Relaxed surfaces of Ca2GeO4 (I4/mmm)

Miller indices refer to the conventional cell with roughly a = 3.8 Å, c = 11.8 Å. A slab's termination, or an adsorbate's site, needn't be the most stable one. Unless it was free, the lattice is the bulk crystal's, which may come from another functional.

A (001) slab with H2O added as an adsorbate (16 Ca, 8 Ge, 2 H and 33 O atoms), relaxed in r2SCAN with the first 20 atoms held:
59
Lattice="7.4607 0 0 0 7.4607 0 0 0 24.6521" pbc="T T F"
O 7.326 0.134 6.236
O 0.12 3.607 6.236
O 3.595 3.863 6.237
O 3.851 7.337 6.236
Ca 5.755 1.935 6.403
Ca 1.923 2.037 6.403
Ca 2.026 5.666 6.403
Ca 5.654 5.767 6.403
O 1.885 0.341 7.973
O 4.059 1.897 7.973
O 5.615 4.071 7.973
O 0.329 5.627 7.972
Ge 0.027 0.034 8.104
Ge 3.753 0.039 8.104
Ge 0.022 3.77 8.104
Ge 3.757 3.764 8.104
O 7.189 1.903 8.266
O 1.89 3.47 8.266
O 3.458 5.633 8.267
O 5.621 7.201 8.266
Ca 1.827 1.81 9.882
Ca 5.532 1.868 9.881
Ca 5.586 5.533 9.877
Ca 1.788 5.583 9.878
O 3.655 0.175 10.003
O 3.88 3.656 9.997
O 7.386 3.9 10.002
O 0.147 7.385 10.007
O 5.767 1.835 12.15
O 1.975 5.484 12.145
O 5.449 5.551 12.146
O 1.658 1.892 12.151
Ca 3.726 0.012 12.261
Ca 7.457 0.08 12.296
Ca 7.45 3.734 12.295
Ca 3.728 3.814 12.255
O 3.71 2.125 13.796
O 7.44 5.836 13.886
O 2.142 7.427 13.939
Ge 1.841 1.839 14.039
Ge 5.587 1.834 14.042
Ge 1.857 5.572 14.035
Ge 5.568 5.579 14.037
O 5.276 7.435 13.992
O 1.554 3.702 14.13
O 5.869 3.698 14.082
O 3.715 5.272 14.195
O 7.446 1.519 14.264
Ca 3.709 3.535 15.723
Ca 3.699 7.392 15.747
Ca 7.433 3.957 15.82
Ca 7.438 7.283 15.817
O 2.119 1.765 15.897
O 5.309 1.8 15.9
O 5.719 5.63 15.916
O 1.707 5.662 15.914
H 0.858 1.885 16.76
H 6.58 1.893 16.769
O 7.45 1.984 17.312

A (001) slab with H2O added as an adsorbate (16 Ca, 8 Ge, 2 H and 33 O atoms), relaxed in r2SCAN with the first 20 atoms held:
59
Lattice="7.4607 0 0 0 7.4607 0 0 0 24.6521" pbc="T T F"
O 7.326 0.134 6.236
O 0.12 3.607 6.236
O 3.595 3.863 6.237
O 3.851 7.337 6.236
Ca 5.755 1.935 6.403
Ca 1.923 2.037 6.403
Ca 2.026 5.666 6.403
Ca 5.654 5.767 6.403
O 1.885 0.341 7.973
O 4.059 1.897 7.973
O 5.615 4.071 7.973
O 0.329 5.627 7.972
Ge 0.027 0.034 8.104
Ge 3.753 0.039 8.104
Ge 0.022 3.77 8.104
Ge 3.757 3.764 8.104
O 7.189 1.903 8.266
O 1.89 3.47 8.266
O 3.458 5.633 8.267
O 5.621 7.201 8.266
Ca 1.84 1.794 9.882
Ca 5.525 1.849 9.882
Ca 5.583 5.538 9.877
Ca 1.788 5.612 9.881
O 3.671 0.165 10.007
O 3.871 3.663 10.003
O 7.402 3.898 9.998
O 0.135 7.394 10.001
O 1.814 1.696 12.16
O 5.753 1.912 12.152
O 5.611 5.493 12.153
O 1.943 5.725 12.157
Ca 0.007 0.027 12.301
Ca 3.652 0.018 12.303
Ca 7.369 3.738 12.26
Ca 3.707 3.783 12.267
O 1.589 3.723 13.822
O 3.764 2.159 13.903
O 5.339 7.446 13.933
Ge 1.897 1.855 14.049
Ge 5.621 1.853 14.045
Ge 5.615 5.576 14.045
O 0.027 5.886 14.047
O 3.763 5.275 14.052
Ge 1.896 5.588 14.054
O 0.039 1.553 14.185
O 5.927 3.712 14.167
O 2.219 7.448 14.251
Ca 0.186 3.696 15.731
Ca 3.822 3.681 15.763
Ca 3.903 7.417 15.833
Ca 7.239 7.405 15.835
O 5.507 1.732 15.923
O 2.004 2.129 15.905
O 1.897 5.334 15.915
O 5.592 5.693 15.931
H 1.856 0.882 16.759
H 1.83 6.593 16.777
O 1.746 0.012 17.312

A (001) slab with H2O added as an adsorbate (16 Ca, 8 Ge, 2 H and 33 O atoms), relaxed in r2SCAN with the first 20 atoms held:
59
Lattice="7.4607 0 0 0 7.4607 0 0 0 24.6521" pbc="T T F"
O 7.326 0.134 6.236
O 0.12 3.607 6.236
O 3.595 3.863 6.237
O 3.851 7.337 6.236
Ca 5.755 1.935 6.403
Ca 1.923 2.037 6.403
Ca 2.026 5.666 6.403
Ca 5.654 5.767 6.403
O 1.885 0.341 7.973
O 4.059 1.897 7.973
O 5.615 4.071 7.973
O 0.329 5.627 7.972
Ge 0.027 0.034 8.104
Ge 3.753 0.039 8.104
Ge 0.022 3.77 8.104
Ge 3.757 3.764 8.104
O 7.189 1.903 8.266
O 1.89 3.47 8.266
O 3.458 5.633 8.267
O 5.621 7.201 8.266
Ca 1.848 1.787 9.891
Ca 5.523 1.828 9.876
Ca 1.792 5.619 9.873
Ca 5.566 5.553 9.88
O 3.672 0.162 10.006
O 3.876 3.663 10.011
O 7.393 3.901 9.997
O 0.134 7.396 9.995
O 5.726 1.838 12.145
O 1.935 5.768 12.125
O 1.816 1.637 12.175
Ca 7.321 3.757 12.239
O 5.586 5.594 12.176
Ca 3.676 0.01 12.331
Ca 7.454 0.012 12.288
Ca 3.765 3.771 12.285
O 1.567 3.735 13.738
O 3.753 2.118 13.906
Ge 5.611 1.836 14.046
Ge 1.879 1.874 14.031
O 5.864 3.714 14.039
Ge 1.879 5.565 13.983
O 3.727 5.261 14.06
Ge 5.592 5.618 14.108
O 0.027 5.892 14.054
O 5.281 7.459 14.075
O 0.015 1.565 14.17
O 2.15 7.389 14.34
Ca 0.041 3.603 15.696
O 1.995 2.125 15.84
Ca 3.847 3.691 15.751
O 5.534 1.886 15.946
O 1.833 5.101 15.914
Ca 0.028 7.442 15.862
Ca 3.734 0.278 15.957
O 5.643 5.577 15.957
H 1.908 5.865 16.574
O 1.908 7.143 17.394
H 1.878 6.935 18.329

A (001) slab with H2O added as an adsorbate (16 Ca, 8 Ge, 2 H and 33 O atoms), relaxed in r2SCAN with the first 20 atoms held:
59
Lattice="7.4607 0 0 0 7.4607 0 0 0 24.6521" pbc="T T F"
O 7.326 0.134 6.236
O 0.12 3.607 6.236
O 3.595 3.863 6.237
O 3.851 7.337 6.236
Ca 5.755 1.935 6.403
Ca 1.923 2.037 6.403
Ca 2.026 5.666 6.403
Ca 5.654 5.767 6.403
O 1.885 0.341 7.973
O 4.059 1.897 7.973
O 5.615 4.071 7.973
O 0.329 5.627 7.972
Ge 0.027 0.034 8.104
Ge 3.753 0.039 8.104
Ge 0.022 3.77 8.104
Ge 3.757 3.764 8.104
O 7.189 1.903 8.266
O 1.89 3.47 8.266
O 3.458 5.633 8.267
O 5.621 7.201 8.266
Ca 1.852 1.788 9.888
Ca 5.522 1.828 9.872
Ca 5.576 5.548 9.884
Ca 1.786 5.618 9.879
O 3.672 0.151 10.006
O 3.877 3.673 10.009
O 7.398 3.893 9.996
O 0.131 7.412 9.996
O 5.618 1.916 12.142
O 1.803 5.835 12.138
O 1.938 1.696 12.174
Ca 7.329 3.743 12.24
O 5.714 5.603 12.18
Ca 3.793 3.668 12.285
Ca 7.437 7.424 12.297
Ca 3.659 7.459 12.325
O 1.565 3.773 13.751
O 3.726 5.284 13.912
O 5.284 0.024 13.998
O 0.026 1.579 14.004
Ge 1.895 1.909 14.032
Ge 1.885 5.6 13.988
Ge 5.635 1.853 14.053
O 3.759 2.157 14.061
O 5.877 3.744 14.072
Ge 5.603 5.649 14.107
O 0.031 5.93 14.251
O 2.189 7.422 14.358
Ca 0.07 3.713 15.69
O 1.817 2.133 15.846
Ca 3.879 3.752 15.751
Ca 0.257 0.237 15.911
O 5.67 1.857 15.943
O 1.953 5.124 15.931
O 5.423 5.622 15.948
Ca 3.898 0.168 15.95
H 2.003 5.882 16.594
O 2.059 7.176 17.427
H 2.051 6.962 18.361

A (001) slab (16 Ca, 8 Ge and 32 O atoms), relaxed in r2SCAN with the first 20 atoms held:
56
Lattice="7.4607 0 0 0 7.4607 0 0 0 24.6521" pbc="T T F"
O 7.326 0.134 6.236
O 0.12 3.607 6.236
O 3.595 3.863 6.237
O 3.851 7.337 6.236
Ca 5.755 1.935 6.403
Ca 1.923 2.037 6.403
Ca 2.026 5.666 6.403
Ca 5.654 5.767 6.403
O 1.885 0.341 7.973
O 4.059 1.897 7.973
O 5.615 4.071 7.973
O 0.329 5.627 7.972
Ge 0.027 0.034 8.104
Ge 3.753 0.039 8.104
Ge 0.022 3.77 8.104
Ge 3.757 3.764 8.104
O 7.189 1.903 8.266
O 1.89 3.47 8.266
O 3.458 5.633 8.267
O 5.621 7.201 8.266
Ca 1.844 1.804 9.881
Ca 5.524 1.863 9.882
Ca 5.574 5.535 9.881
Ca 1.793 5.594 9.883
O 3.665 0.171 10.002
O 3.871 3.657 10.001
O 7.395 3.902 10.002
O 0.141 7.387 10.001
O 1.762 1.763 12.156
O 5.76 1.891 12.152
O 5.494 5.496 12.156
O 2.03 5.622 12.152
Ca 3.664 0.016 12.275
Ca 7.452 0.079 12.277
Ca 7.396 3.745 12.275
Ca 3.725 3.81 12.277
O 3.745 2.138 13.873
O 1.575 3.71 13.934
O 0.015 5.868 13.875
O 5.304 7.441 13.935
Ge 1.882 1.843 14.053
Ge 5.617 1.835 14.052
O 5.914 3.704 14.135
Ge 1.887 5.565 14.052
Ge 5.613 5.574 14.053
O 2.184 7.434 14.137
O 0.017 1.536 14.202
O 3.749 5.267 14.203
Ca 3.788 3.558 15.757
Ca 0.124 3.676 15.755
Ca 0.063 7.289 15.757
Ca 3.857 7.405 15.756
O 5.442 1.781 15.922
O 1.997 1.965 15.921
O 1.713 5.51 15.922
O 5.729 5.696 15.922

A (001) slab with NH3 added as an adsorbate (16 Ca, 8 Ge, 3 H, 1 N and 32 O atoms), relaxed in r2SCAN with the first 20 atoms held:
60
Lattice="7.4607 0 0 0 7.4607 0 0 0 24.6521" pbc="T T F"
O 7.326 0.134 6.236
O 0.12 3.607 6.236
O 3.595 3.863 6.237
O 3.851 7.337 6.236
Ca 5.755 1.935 6.403
Ca 1.923 2.037 6.403
Ca 2.026 5.666 6.403
Ca 5.654 5.767 6.403
O 1.885 0.341 7.973
O 4.059 1.897 7.973
O 5.615 4.071 7.973
O 0.329 5.627 7.972
Ge 0.027 0.034 8.104
Ge 3.753 0.039 8.104
Ge 0.022 3.77 8.104
Ge 3.757 3.764 8.104
O 7.189 1.903 8.266
O 1.89 3.47 8.266
O 3.458 5.633 8.267
O 5.621 7.201 8.266
Ca 1.855 1.802 9.877
Ca 5.519 1.849 9.88
Ca 5.56 5.543 9.881
Ca 1.801 5.603 9.881
O 3.656 0.169 10.003
O 3.879 3.655 10.007
O 7.385 3.907 10.002
O 0.149 7.386 9.996
O 5.715 1.748 12.145
O 1.709 1.817 12.147
O 2.031 5.574 12.151
O 5.401 5.637 12.154
Ca 3.722 0 12.3
Ca 7.457 0.078 12.256
Ca 0.001 3.743 12.256
Ca 3.733 3.82 12.288
O 7.445 5.848 13.805
O 3.711 2.104 13.869
O 5.858 3.7 13.924
Ge 1.839 1.85 14.037
Ge 5.59 1.843 14.035
O 1.566 3.708 13.983
Ge 1.858 5.569 14.051
Ge 5.576 5.574 14.05
O 2.126 7.434 14.091
O 5.301 7.438 14.14
O 7.447 1.556 14.208
O 3.719 5.28 14.242
Ca 3.708 3.583 15.749
Ca 7.433 3.673 15.721
Ca 7.448 7.248 15.711
Ca 3.704 0.215 15.819
O 2.003 1.915 15.915
O 5.424 1.954 15.911
O 1.608 5.515 15.911
O 5.833 5.476 15.908
H 2.869 5.714 17.324
H 4.57 5.716 17.315
N 3.721 6.095 17.764
H 3.722 5.928 18.758

A (001) slab (16 Ca, 8 Ge and 32 O atoms), relaxed in r2SCAN with the first 20 atoms held:
56
Lattice="7.4607 0 0 0 7.4607 0 0 0 24.6521" pbc="T T F"
O 7.326 0.134 6.236
O 0.12 3.607 6.236
O 3.595 3.863 6.237
O 3.851 7.337 6.236
Ca 5.755 1.935 6.403
Ca 1.923 2.037 6.403
Ca 2.026 5.666 6.403
Ca 5.654 5.767 6.403
O 1.885 0.341 7.973
O 4.059 1.897 7.973
O 5.615 4.071 7.973
O 0.329 5.627 7.972
Ge 0.027 0.034 8.104
Ge 3.753 0.039 8.104
Ge 0.022 3.77 8.104
Ge 3.757 3.764 8.104
O 7.189 1.903 8.266
O 1.89 3.47 8.266
O 3.458 5.633 8.267
O 5.621 7.201 8.266
Ca 1.845 1.809 9.881
Ca 5.527 1.857 9.881
Ca 5.575 5.54 9.881
Ca 1.796 5.588 9.881
O 3.646 0.168 10.001
O 3.886 3.658 10.002
O 7.376 3.899 10.001
O 0.155 7.389 10.001
O 5.662 1.705 12.151
O 1.691 1.948 12.15
O 1.932 5.435 12.151
O 5.421 5.679 12.151
Ca 3.783 0.018 12.273
Ca 0.002 0.066 12.272
Ca 0.052 3.748 12.273
Ca 3.733 3.797 12.273
O 3.687 2.135 13.885
O 5.85 3.703 13.882
O 7.417 5.865 13.884
O 2.119 7.433 13.883
Ge 1.819 1.84 14.048
Ge 5.554 1.835 14.048
Ge 1.824 5.566 14.048
Ge 5.55 5.57 14.048
O 7.423 1.535 14.18
O 1.519 3.708 14.181
O 3.693 5.265 14.18
O 5.25 7.439 14.182
Ca 3.651 3.567 15.75
Ca 7.28 3.667 15.751
Ca 7.382 7.297 15.75
Ca 3.55 7.398 15.75
O 1.983 1.741 15.916
O 5.457 2.001 15.916
O 5.714 5.47 15.916
O 1.727 5.731 15.915
